Relaxed structures from a DFT study of Re on Si's site in SiC (P63mc)

They can include metastable forms and reference structures, such as a clean host or a free molecule. Learned potentials proposed many of the starting structures, and made any amorphous part.

A periodic cell (C92ReSi91, atomic moments summing to 0.9 μB), relaxed in r2SCAN:
184
Lattice="1.5389 7.9964 10.0772 10.7724 7.9964 0 -9.2335 10.6619 0" pbc="T T T"
Si -3.084 5.337 -0.001
Si -0.002 5.33 0.002
Si 6.157 5.333 0.003
Si -4.62 7.997 0.002
Si -1.542 7.994 0.005
Si 1.538 7.994 0.005
Si 4.617 7.999 0.001
Si 7.694 7.996 0.001
Si -6.157 10.662 0.002
Si -3.08 10.66 0.004
Si -0.003 10.658 0.004
Si 3.074 10.66 0.002
Si -4.613 13.329 0
Si -1.54 13.325 0.004
Si 1.538 13.323 0.002
Si 4.616 13.325 0.003
Si -0.001 15.985 0.001
Si 3.08 15.986 0.003
C 1.628 2.727 1.836
C 9.148 10.727 1.846
C 0 5.336 1.893
C 3.094 5.352 1.886
C -4.623 8.001 1.89
C -1.542 7.998 1.893
C 1.539 7.997 1.892
C 4.619 8.003 1.889
C 7.694 7.995 1.889
C -6.157 10.663 1.891
C -3.08 10.659 1.892
C -0.003 10.659 1.892
C 3.073 10.66 1.89
C 6.14 10.666 1.886
C -4.6 13.329 1.889
C -1.538 13.319 1.892
C 1.539 13.32 1.89
C 4.617 13.32 1.889
C 7.677 13.352 1.887
C -3.075 15.994 1.891
C -0.007 15.966 1.889
C 3.086 15.965 1.89
C 1.541 18.549 1.863
Si -1.562 4.478 2.525
Si 1.559 4.477 2.524
Si -3.086 7.119 2.522
Si -0.002 7.112 2.522
Si 3.084 7.119 2.521
Si 6.154 7.109 2.521
Si -4.619 9.773 2.521
Si -1.541 9.773 2.522
Si 1.536 9.773 2.521
Si 4.61 9.776 2.52
Si 7.672 9.774 2.517
Re 10.78 9.78 2.543
Si -6.129 12.441 2.522
Si -3.072 12.435 2.521
Si 0 12.435 2.521
Si 3.077 12.435 2.52
Si 6.152 12.441 2.52
Si -4.612 15.107 2.521
Si -1.543 15.092 2.522
Si 1.539 15.093 2.523
Si 4.62 15.092 2.521
Si -0.018 17.736 2.52
Si 3.095 17.733 2.525
C 1.538 4.436 4.417
C -0.002 7.105 4.416
C 3.077 7.106 4.415
C -4.621 9.771 4.415
C -1.542 9.771 4.416
C 1.536 9.771 4.416
C 4.614 9.772 4.414
C 7.689 9.771 4.411
C -6.157 12.436 4.414
C -3.08 12.436 4.415
C -0.002 12.436 4.416
C 3.076 12.436 4.415
C 6.154 12.437 4.415
C 9.228 12.434 4.419
C -4.617 15.103 4.415
C -1.543 15.1 4.416
C 1.537 15.099 4.417
C 4.617 15.1 4.415
C 7.692 15.103 4.416
C -3.079 17.768 4.415
C -0.003 17.758 4.418
C 3.075 17.759 4.42
C 1.531 20.419 4.561
Si -0.004 5.326 5.039
Si -1.542 7.994 5.039
Si 1.537 7.994 5.038
Si 4.617 7.995 5.039
Si -3.082 10.659 5.037
Si -0.003 10.659 5.039
Si 3.076 10.66 5.038
Si 6.154 10.66 5.036
Si -4.618 13.327 5.04
Si -1.541 13.325 5.038
Si 1.537 13.324 5.039
Si 4.615 13.326 5.037
Si 7.691 13.326 5.043
Si -6.155 15.99 5.041
Si -3.079 15.992 5.04
Si -0.003 15.984 5.041
Si 3.077 15.985 5.042
Si 6.153 15.991 5.04
Si -1.539 18.656 5.04
Si 4.612 18.654 5.041
Si 9.214 10.656 5.066
Si 1.533 18.631 5.075
Si 3.085 21.317 5.062
C 1.538 7.994 6.926
C -3.082 10.66 6.924
C -0.004 10.661 6.927
C 3.079 10.661 6.926
C 6.158 10.661 6.923
C -4.617 13.327 6.928
C -1.541 13.329 6.924
C 1.538 13.326 6.927
C 4.617 13.329 6.923
C 7.692 13.329 6.931
C 10.771 13.325 6.927
C -6.153 15.991 6.928
C -3.079 15.993 6.928
C -0.001 15.989 6.931
C 3.076 15.988 6.931
C 6.154 15.994 6.928
C 9.232 15.992 6.927
C -4.616 18.658 6.926
C -1.54 18.657 6.929
C 4.614 18.657 6.928
C 1.537 18.644 6.955
C -0.012 21.329 6.952
C 3.087 21.328 6.95
Si -1.547 11.554 7.549
Si 4.624 11.554 7.546
Si -0.002 8.883 7.555
Si 3.079 8.882 7.555
Si 1.537 11.552 7.553
Si 7.69 11.554 7.57
Si -3.079 14.216 7.558
Si -0.002 14.213 7.559
Si 3.078 14.212 7.559
Si 6.155 14.219 7.558
Si 9.233 14.216 7.559
Si -7.694 16.875 7.554
Si -4.617 16.882 7.559
Si -1.54 16.88 7.56
Si 1.538 16.872 7.572
Si 4.614 16.88 7.56
Si 7.693 16.882 7.558
Si -3.078 19.547 7.559
Si -0.003 19.545 7.566
Si 3.077 19.545 7.565
Si 6.152 19.546 7.558
Si 1.538 22.211 7.564
Si 4.62 22.213 7.569
C 3.078 8.883 9.449
C -1.556 11.562 9.436
C 1.537 11.551 9.446
C 4.633 11.56 9.432
C 3.079 24.863 9.444
C -3.083 14.218 9.453
C -0.002 14.215 9.455
C 3.078 14.213 9.454
C 6.159 14.22 9.452
C 9.235 14.215 9.455
C -4.619 16.882 9.455
C -1.54 16.88 9.455
C 1.537 16.875 9.462
C 4.615 16.88 9.454
C 7.695 16.883 9.453
C 10.771 16.88 9.451
C -3.079 19.548 9.454
C -0.003 19.544 9.46
C 3.075 19.543 9.458
C 6.15 19.546 9.452
C -1.539 22.215 9.461
C 1.538 22.207 9.457
C 4.619 22.209 9.459
Si -0.019 10.67 10.046
Si 3.095 10.672 10.036
Si 1.537 7.982 10.058
Si 4.622 13.332 10.074
Si 7.688 18.66 10.074

A periodic cell (C92ReSi91, charge +2, atomic moments summing to 0.9 μB), relaxed in r2SCAN:
184
Lattice="1.5389 7.9964 10.0772 10.7724 7.9964 0 -9.2335 10.6619 0" pbc="T T T"
Si -1.543 7.999 -0.001
Si -0.002 10.661 0.001
Si 3.075 10.66 -0.001
Si 1.537 13.324 0
C 1.572 2.692 1.839
C 0 5.339 1.888
C 3.081 5.333 1.882
C -4.621 7.998 1.886
C -1.541 7.998 1.888
C 1.54 7.998 1.887
C 4.615 7.997 1.885
C 7.691 7.995 1.884
C -6.151 10.661 1.887
C -3.078 10.662 1.887
C -0.002 10.662 1.888
C 3.076 10.662 1.887
C 6.15 10.667 1.882
C 9.189 10.716 1.871
C -4.616 13.331 1.883
C -1.54 13.326 1.886
C 1.537 13.325 1.887
C 4.615 13.323 1.886
C 7.683 13.34 1.885
C -3.079 15.992 1.886
C -0.001 15.982 1.885
C 3.081 15.977 1.887
C 1.556 18.59 1.881
Si -1.552 4.51 2.537
Si 1.544 4.497 2.536
Si -3.083 7.121 2.52
Si 0 7.124 2.519
Si 3.077 7.116 2.519
Si 6.143 7.102 2.52
Si -4.605 9.768 2.521
Si -1.539 9.774 2.518
Si 1.536 9.775 2.518
Si 4.606 9.772 2.52
Si 7.642 9.753 2.529
Re 10.765 9.771 2.518
Si -6.109 12.418 2.536
Si -3.072 12.434 2.52
Si -0.001 12.437 2.52
Si 3.076 12.437 2.521
Si 6.15 12.444 2.522
Si -4.615 15.107 2.521
Si -1.547 15.095 2.522
Si 1.539 15.093 2.525
Si 4.623 15.093 2.521
Si -0.046 17.732 2.531
Si 3.128 17.726 2.538
C 1.538 4.445 4.417
C -0.002 7.108 4.412
C 3.075 7.108 4.411
C -4.618 9.773 4.413
C -1.541 9.773 4.412
C 1.536 9.773 4.412
C 4.611 9.772 4.411
C 7.683 9.77 4.411
C -6.155 12.438 4.416
C -3.079 12.437 4.412
C -0.003 12.438 4.414
C 3.075 12.437 4.414
C 6.154 12.439 4.414
C 9.228 12.444 4.42
C -4.62 15.103 4.413
C -1.544 15.101 4.413
C 1.537 15.102 4.417
C 4.617 15.103 4.413
C 7.693 15.107 4.412
C -3.082 17.768 4.412
C -0.009 17.76 4.415
C 3.079 17.764 4.421
C 1.532 20.432 4.465
Si -0.003 5.34 5.046
Si -1.542 7.998 5.036
Si 1.536 7.999 5.034
Si 4.613 7.996 5.035
Si -3.078 10.661 5.037
Si -0.003 10.661 5.032
Si 3.072 10.661 5.033
Si 6.138 10.666 5.038
Si -4.607 13.331 5.043
Si -1.54 13.325 5.037
Si 1.536 13.323 5.036
Si 4.612 13.327 5.036
Si 7.682 13.337 5.044
Si -6.149 16 5.042
Si -3.08 15.991 5.039
Si -0.005 15.975 5.043
Si 3.079 15.978 5.045
Si 6.154 15.993 5.039
Si -1.552 18.651 5.045
Si 4.623 18.653 5.048
Si 9.172 10.685 5.064
Si 1.529 18.593 5.065
Si 3.12 21.347 5.063
C 1.536 7.997 6.924
C -3.08 10.661 6.925
C -0.003 10.663 6.923
C 3.076 10.663 6.923
C 6.156 10.66 6.922
C -4.619 13.326 6.927
C -1.541 13.328 6.925
C 1.538 13.33 6.924
C 4.617 13.328 6.923
C 7.692 13.329 6.927
C 10.771 13.328 6.928
C -6.157 15.993 6.927
C -3.081 15.991 6.926
C -0.003 15.992 6.927
C 3.077 15.991 6.929
C 6.155 15.993 6.926
C 9.231 15.993 6.924
C -4.617 18.657 6.923
C -1.542 18.656 6.925
C 1.536 18.658 6.932
C 4.615 18.657 6.928
C -0.003 21.323 6.932
C 3.077 21.324 6.934
Si -0.005 8.885 7.541
Si 3.079 8.883 7.539
Si -1.545 11.553 7.545
Si 1.536 11.555 7.538
Si 4.619 11.553 7.542
Si -7.695 16.881 7.548
Si 7.684 11.556 7.561
Si -3.08 14.215 7.557
Si -0.003 14.214 7.556
Si 3.078 14.214 7.556
Si 6.153 14.218 7.556
Si 9.229 14.219 7.556
Si -4.617 16.881 7.556
Si -1.544 16.877 7.559
Si 1.537 16.87 7.564
Si 4.618 16.878 7.56
Si 7.691 16.881 7.555
Si -3.081 19.546 7.555
Si -0.009 19.543 7.563
Si 3.081 19.544 7.563
Si 6.156 19.546 7.559
Si 1.538 22.216 7.561
Si 4.622 22.215 7.563
C 3.079 8.881 9.441
C -1.547 11.557 9.448
C 1.536 11.556 9.44
C 4.625 11.555 9.438
C 10.768 16.881 9.447
C -3.081 14.216 9.451
C -0.001 14.217 9.452
C 3.076 14.215 9.451
C 6.155 14.216 9.45
C 9.233 14.217 9.451
C -4.619 16.881 9.452
C -1.542 16.881 9.451
C 1.537 16.88 9.454
C 4.615 16.88 9.452
C 7.694 16.882 9.451
C -3.08 19.546 9.45
C -0.002 19.546 9.452
C 3.075 19.545 9.452
C 6.153 19.546 9.451
C -1.54 22.212 9.453
C 1.537 22.211 9.451
C 4.614 22.21 9.453
C 3.077 24.871 9.451
Si 1.537 7.991 10.014
Si -0.008 10.668 10.01
Si 3.085 10.667 10
Si -1.542 13.337 10.072
Si 1.537 13.337 10.07
Si 4.617 13.333 10.068
Si 7.692 13.328 10.074
Si -3.079 15.992 10.075
Si 3.077 15.994 10.076
Si 6.153 15.993 10.073
Si 9.225 15.99 10.068
Si -4.611 18.654 10.07
Si -1.539 18.656 10.076
Si 7.687 18.657 10.069
Si -3.075 21.321 10.069
Si -0.002 21.322 10.076
Si 6.155 21.322 10.076
Si 1.533 23.984 10.072
Si 4.621 23.983 10.075

A periodic cell (C48ReSi47, charge +3), relaxed in HSE06:
96
Lattice="0 0 10.0772 9.2335 5.3309 0 0 10.6619 0" pbc="T T T"
C 1.547 2.67 1.876
C 4.613 2.666 1.882
C 0 5.34 1.885
C 3.078 5.328 1.883
C 6.148 5.326 1.886
C 1.538 7.998 1.882
C 4.614 7.997 1.883
C 7.677 8.008 1.882
C 0.001 10.643 1.881
C 3.086 10.657 1.885
C 6.156 10.661 1.882
C 7.694 13.324 1.884
Si 4.604 4.435 2.529
Si 1.539 4.515 2.544
Si -0.001 7.12 2.529
Si 3.078 7.108 2.527
Si 6.088 7.072 2.545
Re 9.229 7.106 2.518
Si 1.602 9.733 2.544
Si 4.627 9.766 2.528
Si 7.691 9.848 2.543
Si 3.141 12.402 2.543
Si 6.156 12.438 2.528
Si 7.63 15.064 2.545
C 0 1.776 4.406
C 4.616 4.442 4.415
C 1.54 4.45 4.417
C 3.076 7.107 4.414
C 6.144 7.105 4.419
C 1.545 9.766 4.418
C 4.615 9.773 4.416
C 7.691 9.783 4.418
C 3.085 12.435 4.417
C 6.154 12.438 4.414
C 9.232 12.438 4.417
C 7.687 15.096 4.419
Si 1.614 2.709 5.061
Si -0.001 5.341 5.054
Si 3.091 5.34 5.05
Si 6.146 5.325 5.055
Si 1.54 7.979 5.05
Si 4.6 8.003 5.051
Si 7.617 8.04 5.061
Si -0.001 10.573 5.061
Si 3.086 10.656 5.054
Si 6.141 10.671 5.051
Si 4.631 13.334 5.05
Si 7.692 13.309 5.051
C 0 0.002 6.923
C 1.537 2.664 6.923
C 0 5.336 6.929
C 3.078 5.333 6.93
C 6.152 5.328 6.929
C 1.54 7.995 6.931
C 4.615 7.995 6.931
C 7.697 7.995 6.922
C 3.082 10.658 6.929
C 6.155 10.663 6.931
C 4.618 13.326 6.93
C 7.693 13.326 6.931
Si 0.002 3.567 7.538
Si 7.684 6.213 7.539
Si 1.551 11.544 7.538
Si 3.092 3.562 7.551
Si 1.542 6.22 7.56
Si 4.616 6.22 7.561
Si 0 8.87 7.551
Si 3.078 8.882 7.56
Si 6.144 8.891 7.55
Si 4.619 11.551 7.56
Si 7.693 11.551 7.56
Si 6.156 14.213 7.561
C 0.002 3.56 9.44
C 7.691 6.217 9.441
C 1.546 11.548 9.439
C 3.082 3.556 9.454
C 6.155 3.554 9.455
C 1.539 6.221 9.454
C 4.617 6.219 9.454
C 0.001 8.883 9.455
C 3.08 8.886 9.453
C 6.155 8.886 9.454
C 4.619 11.549 9.454
C 7.697 11.552 9.454
Si 1.541 2.666 9.987
Si 7.694 7.998 9.988
Si 0.001 10.66 9.988
Si 0.001 5.344 10.065
Si 3.076 5.338 10.067
Si 6.145 5.324 10.066
Si 1.546 7.996 10.067
Si 4.611 7.991 10.067
Si 3.09 10.655 10.065
Si 6.159 10.669 10.067
Si 4.621 13.321 10.067
Si 7.687 13.325 10.068

A periodic cell (C48ReSi47, charge +2, net moment 1 μB), relaxed in HSE06:
96
Lattice="0 0 10.0772 9.2335 5.3309 0 0 10.6619 0" pbc="T T T"
C 1.555 2.678 1.846
C 4.614 2.671 1.885
C 0.003 5.337 1.89
C 3.081 5.327 1.885
C 6.155 5.33 1.889
C 1.546 7.987 1.887
C 4.613 7.999 1.887
C 7.664 8.042 1.886
C 0.023 10.612 1.888
C 3.085 10.661 1.89
C 6.151 10.673 1.887
C 7.695 13.32 1.887
Si 4.609 4.439 2.526
Si 1.543 4.491 2.539
Si 0.003 7.115 2.526
Si 3.08 7.104 2.525
Si 6.107 7.088 2.534
Re 9.223 7.103 2.52
Si 1.592 9.732 2.541
Si 4.625 9.772 2.526
Si 7.685 9.838 2.541
Si 3.122 12.418 2.538
Si 6.153 12.442 2.525
Si 7.652 15.071 2.534
C 1.538 4.442 4.419
C 4.614 4.44 4.415
C 3.075 7.106 4.414
C 6.143 7.104 4.416
C 9.228 7.104 4.445
C 1.542 9.767 4.422
C 4.615 9.773 4.417
C 7.691 9.778 4.423
C 3.079 12.437 4.418
C 6.153 12.437 4.414
C 9.232 12.437 4.416
C 7.686 15.095 4.416
Si 3.084 5.336 5.047
Si 6.146 5.324 5.049
Si 1.539 7.984 5.049
Si 4.603 8 5.046
Si 6.146 10.667 5.05
Si 4.625 13.33 5.047
Si 7.692 13.313 5.047
Si 1.581 2.688 5.062
Si -0.001 5.337 5.052
Si 7.635 8.018 5.062
Si 3.083 10.657 5.051
Si 9.224 15.928 5.062
C 1.541 2.665 6.934
C 0 5.332 6.931
C 3.079 5.332 6.928
C 6.154 5.329 6.929
C 9.232 5.329 6.93
C 1.54 7.993 6.932
C 4.615 7.996 6.93
C 7.694 7.995 6.931
C 3.08 10.66 6.93
C 6.154 10.663 6.932
C 4.619 13.326 6.928
C 7.694 13.325 6.93
Si 0.001 3.562 7.549
Si 1.547 11.545 7.549
Si 3.09 3.56 7.553
Si 1.542 6.218 7.561
Si 4.616 6.22 7.56
Si 7.687 6.214 7.551
Si 0.001 8.872 7.556
Si 3.077 8.883 7.561
Si 6.146 8.891 7.555
Si 7.694 11.55 7.561
Si 4.617 11.552 7.561
Si 6.157 14.214 7.56
C 3.088 3.559 9.446
C 9.232 8.888 9.447
C 1.542 11.545 9.447
C 6.158 3.554 9.455
C 1.54 6.217 9.455
C 4.618 6.22 9.455
C 7.694 6.218 9.453
C 0.002 8.877 9.456
C 3.079 8.886 9.455
C 6.15 8.89 9.455
C 7.696 11.55 9.456
C 4.617 11.552 9.455
Si 1.547 2.669 10.003
Si 7.686 8.001 10.017
Si 0 10.653 10.017
Si 0 5.338 10.073
Si 3.078 5.334 10.07
Si 6.148 5.326 10.071
Si 1.546 7.991 10.074
Si 4.611 7.994 10.073
Si 3.086 10.657 10.072
Si 6.155 10.67 10.074
Si 4.62 13.325 10.07
Si 7.69 13.323 10.073

A periodic cell (C48ReSi47, charge +1, net moment 2 μB), relaxed in HSE06:
96
Lattice="0 0 10.0772 9.2335 5.3309 0 0 10.6619 0" pbc="T T T"
C 1.606 2.704 1.855
C 4.625 2.67 1.884
C -0.001 5.333 1.887
C 3.087 5.336 1.884
C 6.153 5.329 1.89
C 1.541 7.983 1.884
C 4.602 8 1.885
C 7.618 8.039 1.855
C -0.001 10.576 1.855
C 3.08 10.66 1.886
C 6.145 10.671 1.883
C 7.691 13.312 1.885
Si 4.613 4.441 2.523
Si 1.547 4.482 2.529
Si 3.077 7.107 2.522
Si 6.113 7.097 2.529
Re 9.23 7.106 2.52
Si 1.569 9.742 2.528
Si 4.617 9.771 2.521
Si 7.681 9.815 2.528
Si 3.116 12.426 2.529
Si 6.154 12.438 2.522
Si 9.231 12.44 2.522
Si 7.664 15.072 2.529
C 1.542 4.446 4.416
C 4.617 4.443 4.414
C -0.001 7.107 4.413
C 3.077 7.107 4.412
C 6.15 7.109 4.416
C 1.541 9.767 4.415
C 4.616 9.773 4.413
C 7.69 9.778 4.415
C 3.083 12.439 4.415
C 6.154 12.439 4.412
C 7.693 15.098 4.417
C 9.232 7.107 4.504
Si 4.623 2.669 5.042
Si 0 5.334 5.042
Si 3.084 5.335 5.042
Si 6.154 5.329 5.043
Si 1.54 7.989 5.041
Si 4.61 7.999 5.042
Si 3.081 10.66 5.042
Si 6.15 10.666 5.041
Si 7.693 13.319 5.042
Si 1.569 2.683 5.059
Si 7.665 8.014 5.059
Si 0.001 10.627 5.06
C 1.545 2.668 6.938
C 0 5.332 6.925
C 3.08 5.333 6.926
C 6.155 5.33 6.926
C 1.54 7.993 6.925
C 4.614 7.996 6.926
C 7.689 8.001 6.938
C 0.001 10.654 6.939
C 3.08 10.66 6.925
C 6.153 10.664 6.925
C 4.62 13.327 6.926
C 7.693 13.324 6.926
Si 0.001 3.56 7.552
Si 3.09 3.56 7.554
Si 1.541 6.218 7.557
Si 4.619 6.221 7.558
Si 7.691 6.217 7.551
Si 0.001 8.871 7.554
Si 3.077 8.884 7.557
Si 6.145 8.892 7.553
Si 1.546 11.547 7.551
Si 7.694 11.549 7.558
Si 4.617 11.552 7.557
Si 6.159 14.215 7.558
C 0.001 3.557 9.447
C 3.091 3.562 9.445
C 7.693 6.218 9.447
C 0 8.87 9.445
C 6.143 8.892 9.445
C 1.542 11.549 9.447
C 1.541 6.216 9.452
C 4.62 6.222 9.453
C 3.076 8.886 9.452
C 7.695 11.547 9.452
C 4.615 11.553 9.452
C 6.16 14.217 9.453
Si 1.548 2.671 10.028
Si 7.683 8.003 10.029
Si 0 10.648 10.029
Si 0 5.334 10.074
Si 3.081 5.336 10.073
Si 6.153 5.329 10.075
Si 1.542 7.991 10.072
Si 4.611 7.997 10.073
Si 3.08 10.66 10.073
Si 6.152 10.667 10.072
Si 4.622 13.327 10.072
Si 7.692 13.322 10.074

A periodic cell (C48ReSi47, net moment 1 μB), relaxed in HSE06:
96
Lattice="0 0 10.0772 9.2335 5.3309 0 0 10.6619 0" pbc="T T T"
Si 6.157 5.332 0
Si 1.541 7.99 -0.001
Si 4.615 7.999 0.001
Si 6.152 10.666 0
Si 7.697 13.324 0
C 1.623 2.711 1.832
C 0 5.332 1.888
C 3.091 5.338 1.885
C 6.157 5.331 1.889
C 1.549 7.973 1.886
C 4.601 8.002 1.889
C 7.625 8.044 1.862
C 0.009 10.581 1.858
C 3.079 10.66 1.888
C 6.141 10.682 1.887
C 4.632 13.335 1.885
C 7.693 13.313 1.888
Si 4.618 4.443 2.518
Si 1.552 4.465 2.517
Si 0 7.106 2.518
Si 3.079 7.105 2.518
Si 6.134 7.111 2.513
Si 1.552 9.742 2.52
Si 4.615 9.774 2.518
Si 7.674 9.801 2.519
Si 3.108 12.437 2.517
Si 6.156 12.443 2.518
Si 7.689 15.087 2.513
Re 0.031 1.795 2.551
C 3.074 1.777 4.412
C 1.537 4.44 4.411
C 4.615 4.441 4.412
C 3.074 7.105 4.411
C 6.146 7.109 4.411
C 1.534 9.768 4.416
C 4.613 9.773 4.412
C 7.687 9.774 4.416
C 6.152 12.438 4.411
C 9.231 12.437 4.412
C 7.69 15.096 4.41
C 9.215 7.099 4.546
Si 4.617 2.666 5.036
Si 3.079 5.331 5.037
Si 6.155 5.331 5.035
Si 1.538 7.992 5.037
Si 4.61 7.996 5.036
Si 3.074 10.659 5.035
Si 6.151 10.663 5.037
Si 9.23 10.66 5.035
Si 7.691 13.322 5.036
Si 1.54 2.668 5.052
Si 7.67 7.999 5.065
Si 9.222 15.973 5.063
C 1.55 2.671 6.941
C -0.001 5.332 6.922
C 3.079 5.333 6.922
C 6.155 5.33 6.923
C 1.54 7.992 6.924
C 4.615 7.997 6.924
C 7.682 8.003 6.946
C 0 10.646 6.945
C 3.079 10.66 6.922
C 6.153 10.664 6.924
C 4.62 13.326 6.922
C 7.694 13.325 6.924
Si 0 3.557 7.554
Si 3.09 3.56 7.553
Si 1.54 6.217 7.556
Si 4.618 6.221 7.556
Si 7.692 6.217 7.556
Si 0.002 8.871 7.56
Si 3.077 8.884 7.557
Si 6.146 8.892 7.561
Si 1.543 11.547 7.554
Si 7.694 11.549 7.557
Si 4.616 11.551 7.557
Si 6.158 14.215 7.556
C 3.097 3.564 9.436
C 0.003 8.868 9.445
C 6.144 8.895 9.448
C 9.231 8.886 9.447
C 1.54 11.547 9.446
C 1.541 6.215 9.451
C 4.62 6.223 9.452
C 7.692 6.218 9.45
C 3.076 8.884 9.452
C 7.694 11.549 9.452
C 4.615 11.553 9.452
C 6.161 14.216 9.452
Si 1.555 2.674 10.031
Si 4.622 2.668 10.073
Si 3.082 5.333 10.073
Si 7.681 7.999 10.059
Si 3.075 10.662 10.076
Si 9.232 10.659 10.076
Si 9.229 15.979 10.056

A periodic cell (C48ReSi47, charge -1), relaxed in HSE06:
96
Lattice="0 0 10.0772 9.2335 5.3309 0 0 10.6619 0" pbc="T T T"
Si 4.622 2.678 0.006
Si 3.086 5.342 0.007
Si 6.163 5.343 0.007
Si 1.536 7.996 0.004
Si 4.61 8.011 0.007
Si 3.066 10.673 0.005
Si 6.145 10.674 0.007
Si 9.231 10.662 0.005
Si 7.695 13.328 0.005
C 1.631 2.727 1.85
C 9.225 15.906 1.85
C 4.638 2.683 1.893
C 6.158 5.342 1.894
C 3.095 5.354 1.894
C 1.544 7.978 1.889
C 4.593 8.011 1.893
C 7.609 8.047 1.851
C 3.072 10.669 1.89
C 6.137 10.688 1.892
C 9.231 10.668 1.891
C 7.687 13.312 1.891
Si 3.098 1.791 2.514
Si 1.554 4.464 2.513
Si 4.623 4.455 2.519
Si 3.076 7.117 2.519
Si 6.139 7.13 2.512
Si 1.532 9.759 2.511
Si 4.608 9.784 2.518
Si 7.673 9.786 2.513
Si 6.154 12.447 2.519
Si 9.229 12.44 2.518
Si 7.696 15.092 2.51
Re 0.021 1.795 2.593
C 3.08 1.788 4.415
C 7.699 4.446 4.413
C 1.547 4.453 4.415
C 4.622 4.453 4.415
C -0.001 7.112 4.414
C 3.081 7.115 4.413
C 6.157 7.121 4.415
C 1.536 9.775 4.412
C 4.612 9.782 4.413
C 7.689 9.783 4.414
C 6.153 12.446 4.414
C 0 1.785 4.611
Si 4.617 2.676 5.038
Si 0.001 5.33 5.032
Si 3.083 5.339 5.039
Si 6.166 5.344 5.034
Si 1.54 8.001 5.032
Si 4.62 8.005 5.036
Si 3.071 10.672 5.032
Si 6.154 10.669 5.035
Si 7.694 13.334 5.033
Si 0.003 0.011 5.061
Si 1.539 2.674 5.064
Si 7.7 8.006 5.063
C 4.623 2.676 6.927
C 0 5.339 6.923
C 3.084 5.343 6.928
C 6.159 5.339 6.925
C 1.54 7.997 6.921
C 4.611 8.006 6.926
C 3.075 10.669 6.923
C 6.15 10.676 6.925
C 7.694 13.329 6.922
C 1.558 2.684 6.956
C 7.673 8.017 6.957
C 0.001 10.644 6.955
Si 1.537 0.895 7.562
Si 3.092 3.569 7.566
Si 6.163 3.562 7.559
Si 1.541 6.223 7.56
Si 4.623 6.232 7.559
Si 7.698 6.229 7.56
Si 0.002 8.875 7.565
Si 3.073 8.893 7.559
Si 6.142 8.903 7.565
Si 9.232 8.893 7.56
Si 4.612 11.562 7.56
Si 7.694 11.555 7.56
C 3.099 3.575 9.447
C 0 8.866 9.445
C 6.132 8.908 9.445
C 1.535 0.897 9.454
C 6.161 3.563 9.454
C 1.543 6.219 9.456
C 4.622 6.234 9.456
C 7.693 6.229 9.452
C 3.071 8.894 9.454
C 9.232 8.893 9.453
C 4.609 11.564 9.455
C 7.69 11.551 9.455
Si 1.553 2.684 10.066
Si 7.674 8.014 10.07
Si 9.227 15.98 10.068

A periodic cell (C48ReSi47, charge -3, net moment 2 μB), relaxed in HSE06:
96
Lattice="0 0 10.0772 9.2335 5.3309 0 0 10.6619 0" pbc="T T T"
Si 1.535 2.664 0.022
Si 4.621 2.673 0.008
Si 3.087 5.331 0.009
Si 6.165 5.336 0.006
Si 9.231 5.336 0.007
Si 1.534 7.995 0.004
Si 4.62 8.002 0.012
Si 7.697 7.992 0.006
Si 9.232 10.648 0.005
Si 3.065 10.668 0.005
Si 6.151 10.658 0.004
Si 7.702 13.327 0.011
C 1.664 2.739 1.846
C 7.584 8.043 1.823
C 9.218 15.873 1.825
C 0 5.329 1.889
C 6.145 5.324 1.883
C 3.09 5.356 1.892
C 1.542 7.973 1.888
C 4.594 7.997 1.894
C 3.077 10.663 1.889
C 6.138 10.676 1.888
C 4.646 13.325 1.89
C 7.685 13.308 1.894
Si 3.082 1.794 2.51
Si 1.555 4.438 2.51
Si 4.614 4.441 2.504
Si 7.706 4.458 2.508
Si 3.074 7.113 2.51
Si 6.175 7.111 2.507
Si 1.518 9.764 2.496
Si 4.608 9.77 2.51
Si 7.675 9.758 2.495
Si 6.158 12.433 2.509
Si 9.226 12.434 2.51
Re 0.003 1.777 2.604
C 3.082 1.778 4.413
C 1.541 4.444 4.414
C 4.616 4.442 4.406
C 3.075 7.106 4.409
C 6.145 7.109 4.41
C 1.532 9.77 4.402
C 4.61 9.771 4.41
C 7.688 9.767 4.401
C 6.154 12.436 4.409
C 9.229 12.434 4.409
C 7.691 15.093 4.411
C 0.001 1.777 4.654
Si 4.615 2.666 5.031
Si 3.077 5.328 5.031
Si 6.167 5.336 5.024
Si 9.224 5.349 5.043
Si 1.536 7.999 5.022
Si 4.616 7.992 5.028
Si 7.705 7.977 5.042
Si 9.23 10.648 5.023
Si 3.065 10.666 5.023
Si 6.156 10.656 5.022
Si 7.691 13.328 5.028
Si 1.528 2.658 5.053
C 3.081 5.335 6.922
C 6.156 5.33 6.917
C 1.542 7.99 6.914
C 4.61 7.997 6.92
C 7.669 8.015 6.947
C 0.005 10.631 6.948
C 3.077 10.661 6.916
C 6.151 10.667 6.914
C 9.232 10.662 6.916
C 4.623 13.328 6.922
C 7.693 13.32 6.92
C 1.567 2.682 6.955
Si 7.701 6.222 7.549
Si 1.539 0.891 7.558
Si 0.001 3.552 7.557
Si 3.095 3.563 7.574
Si 1.539 6.216 7.556
Si 4.622 6.221 7.558
Si 0.004 8.869 7.566
Si 3.075 8.886 7.558
Si 6.143 8.895 7.565
Si 7.693 11.546 7.558
Si 4.614 11.552 7.556
Si 6.161 14.217 7.558
C 0.005 3.56 9.443
C 3.102 3.568 9.444
C 7.689 6.216 9.434
C 0.003 8.86 9.435
C 6.135 8.9 9.435
C 1.546 11.552 9.444
C 1.544 6.214 9.451
C 4.622 6.228 9.45
C 3.074 8.886 9.453
C 7.694 11.546 9.452
C 4.615 11.557 9.451
C 6.167 14.216 9.451
